Relaxed structures: Fm-3m Al(100) on P-1 Nb2Se9(001)

9 cells of Al(100) on 1 of Nb2Se9(001), with [01-1] along [100]; the film is strained by +0.5% and −3.9% in the plane and +2.1% along its normal. The learned potential PET-MAD placed the film on the substrate, for up to three pairs of terminations. DFT then relaxed up to 6 Å on each side of the interface, with the rest of the substrate held and the rest of the film rigid, and the same atoms of each slab alone.

The interface (Al54Nb12Se54), relaxed in r2SCAN+rVV10:
120
Lattice="8.2038 0 0 -0.3284 8.3788 0 0 0 51.2" pbc="T T F"
Se 6.632 2.851 6.75
Se 4.675 4.086 6.705
Se 4.175 0.456 8.629
Nb 5.068 2.656 8.749
Se 1.272 1.839 8.784
Se 2.613 3.654 9.464
Se 7.257 2.112 10.025
Nb 2.874 1.456 10.942
Se 1.624 7.335 10.955
Se 5.158 2.912 11.297
Se 3.614 7.69 12.096
Se 0.768 2.373 12.227
Se 7.099 7.564 12.874
Nb 1.726 0.139 13.29
Se 2.809 2.484 13.415
Se 6.255 0.404 14.518
Se 5.1 5.219 14.74
Se 1.556 6.188 14.71
Se 7.135 4.107 14.829
Nb 7.185 6.673 15.472
Se 0.462 0.718 15.596
Se 2.603 8.114 15.616
Se 4.873 2.207 17.032
Se 2.404 3.19 17.013
Nb 6.026 4.631 17.156
Se 6.077 7.197 17.799
Se 3.451 5.116 17.918
Se -0.092 6.084 17.889
Se 7.284 2.521 18.111
Se 2.609 0.326 19.276
Nb 3.589 2.774 19.33
Se 6.09 3.762 19.75
Se 4.573 0.605 20.49
Se 1.398 3.684 20.473
Se 8.084 0.526 21.213
Nb 2.382 1.514 21.633
Se 3.361 3.963 21.687
Se 6.89 1.768 22.852
Se 2.191 7.551 23.045
Se 5.734 6.583 23.075
Se 7.77 5.47 23.164
Nb 7.82 8.036 23.807
Se 1.097 2.082 23.931
Se 3.567 1.099 23.951
Se 3.039 4.553 25.347
Se 5.508 3.57 25.367
Nb 6.661 5.995 25.491
Se 7.04 0.181 26.134
Se 0.543 7.448 26.223
Se 4.086 6.48 26.253
Se 7.919 3.884 26.445
Se 3.161 1.803 27.64
Nb 4.221 4.163 27.667
Se 6.734 5.102 28.105
Se 2.044 5.163 28.729
Se 5.038 1.994 29.001
Se 0.344 1.984 29.528
Nb 2.766 2.988 30.017
Se 4.015 5.383 29.96
Se 1.842 0.499 30.615
Se 6.564 3.656 31.785
Se 1.341 4.521 31.91
Nb 0.49 2.086 32.186
Se 4.3 2.581 32.267
Se 6.517 8.355 32.357
Se 3.166 7.425 32.668
Al 4.843 0.731 34.095
Al 2.015 0.808 34.223
Al 7.255 3.68 34.229
Al 1.622 6.248 34.247
Al 7.177 6.529 34.172
Al 1.761 3.496 34.254
Al 4.504 3.678 34.447
Al 4.505 6.292 34.446
Al 7.599 0.968 34.46
Al 6.022 2.208 36.235
Al 3.28 2.154 36.254
Al 0.409 4.95 36.313
Al 3.123 5.005 36.324
Al 0.351 7.764 36.267
Al 3.053 7.772 36.296
Al 5.804 7.809 36.275
Al 5.942 5.008 36.376
Al 0.588 2.207 36.458
Al 4.715 0.825 38.249
Al 1.988 0.8 38.334
Al 7.446 0.796 38.312
Al 1.885 3.62 38.312
Al 4.596 3.599 38.277
Al 7.325 3.595 38.317
Al 1.757 6.4 38.291
Al 4.497 6.404 38.297
Al 7.238 6.412 38.301
Al 0.558 2.209 40.308
Al 3.293 2.209 40.308
Al 6.027 2.209 40.308
Al 0.449 5.002 40.308
Al 3.183 5.002 40.308
Al 5.918 5.002 40.308
Al 0.339 7.795 40.308
Al 3.074 7.795 40.308
Al 5.808 7.795 40.308
Al 1.978 0.814 42.353
Al 4.712 0.814 42.353
Al 7.447 0.814 42.353
Al 1.868 3.607 42.353
Al 4.603 3.607 42.353
Al 7.338 3.607 42.353
Al 1.759 6.399 42.353
Al 4.494 6.399 42.353
Al 7.228 6.399 42.353
Al 0.556 2.208 44.411
Al 3.291 2.208 44.411
Al 6.025 2.208 44.411
Al 0.447 5.001 44.411
Al 3.181 5.001 44.411
Al 5.916 5.001 44.411
Al 0.337 7.794 44.411
Al 3.072 7.794 44.411
Al 5.806 7.794 44.411

The strained slab of Fm-3m Al(100) alone (Al54), relaxed in r2SCAN+rVV10:
54
Lattice="8.2038 0 0 -0.3284 8.3788 0 0 0 24" pbc="T T F"
Al 1.987 0.8 7.034
Al 4.722 0.8 7.034
Al 7.456 0.8 7.034
Al 1.878 3.593 7.034
Al 4.612 3.593 7.034
Al 7.347 3.593 7.034
Al 1.768 6.386 7.034
Al 4.503 6.386 7.034
Al 7.237 6.386 7.034
Al 0.565 2.197 9.063
Al 3.3 2.197 9.063
Al 6.034 2.197 9.063
Al 0.456 4.99 9.063
Al 3.19 4.99 9.063
Al 5.925 4.99 9.063
Al 0.346 7.783 9.063
Al 3.081 7.783 9.063
Al 5.815 7.783 9.063
Al 1.987 0.8 11.009
Al 4.722 0.8 11.009
Al 7.456 0.8 11.009
Al 1.878 3.593 11.009
Al 4.612 3.593 11.009
Al 7.347 3.593 11.009
Al 1.768 6.386 11.009
Al 4.503 6.386 11.009
Al 7.238 6.386 11.009
Al 0.565 2.197 13.02
Al 3.3 2.197 13.02
Al 6.035 2.197 13.02
Al 0.456 4.989 13.02
Al 3.191 4.989 13.02
Al 5.925 4.989 13.02
Al 0.346 7.782 13.02
Al 3.081 7.782 13.02
Al 5.816 7.782 13.02
Al 1.985 0.801 15.065
Al 4.72 0.801 15.065
Al 7.454 0.801 15.065
Al 1.876 3.594 15.065
Al 4.61 3.594 15.065
Al 7.345 3.594 15.065
Al 1.766 6.387 15.065
Al 4.501 6.387 15.065
Al 7.235 6.387 15.065
Al 0.563 2.196 17.124
Al 3.298 2.196 17.124
Al 6.032 2.196 17.124
Al 0.454 4.988 17.124
Al 3.189 4.988 17.124
Al 5.923 4.988 17.124
Al 0.344 7.781 17.124
Al 3.079 7.781 17.124
Al 5.814 7.781 17.124
